Relaxed crystal structures

Sc8ZrN6 (C2/m), relaxed in r2SCAN:
{"group": "C2/m", "cell": {"a": 16.669, "b": 3.213, "c": 7.895, "beta": 89.29}, "sites": [["Zr", "2a", 0, 0, 0], ["Sc", "4i", 0.1091, 0, 0.3326], ["Sc", "4i", 0.2171, 0, 0.6521], ["Sc", "4i", 0.3395, 0, 0.0052], ["Sc", "4i", 0.441, 0, 0.3208], ["N", "4i", 0.1133, 0, 0.8321], ["N", "4i", 0.3331, 0, 0.5], ["N", "4i", 0.4433, 0, 0.8312]]}
